Relaxed structures: Fm-3m Ir(100) on C2/m Ga2O3(100)

5 cells of Ir(100) on 2 of Ga2O3(100), with [031] along [001]; the film is strained by +0.3% and −4.2% in the plane and +1.5% along its normal. The learned potential PET-MAD placed the film on the substrate, for up to three pairs of terminations. DFT then relaxed up to 6 Å on each side of the interface, with the rest of the substrate held and the rest of the film rigid, and the same atoms of each slab alone.

The strained slab of Fm-3m Ir(100) alone (Ir35), relaxed in r2SCAN+rVV10:
35
Lattice="0 5.807 0 -6.0793 0 0 0 0 25.6" pbc="T T F"
Ir -0.651 0.174 7.029
Ir -4.299 1.335 7.029
Ir -1.867 2.496 7.029
Ir -5.515 3.658 7.029
Ir -3.083 4.819 7.029
Ir -2.475 0.754 8.893
Ir -0.043 1.916 8.893
Ir -3.691 3.077 8.893
Ir -1.259 4.239 8.893
Ir -4.907 5.4 8.893
Ir -0.651 0.174 10.849
Ir -4.299 1.335 10.849
Ir -1.867 2.497 10.849
Ir -5.515 3.658 10.849
Ir -3.083 4.82 10.849
Ir -2.477 0.755 12.8
Ir -0.045 1.917 12.8
Ir -3.692 3.078 12.8
Ir -1.261 4.239 12.8
Ir -4.908 5.401 12.8
Ir -0.651 0.174 14.757
Ir -4.299 1.335 14.757
Ir -1.867 2.497 14.757
Ir -5.514 3.658 14.757
Ir -3.083 4.819 14.757
Ir -2.473 0.754 16.705
Ir -0.041 1.915 16.705
Ir -3.689 3.076 16.705
Ir -1.257 4.238 16.705
Ir -4.904 5.399 16.705
Ir -0.645 0.171 18.573
Ir -4.293 1.333 18.573
Ir -1.861 2.494 18.573
Ir -5.508 3.656 18.573
Ir -3.077 4.817 18.573
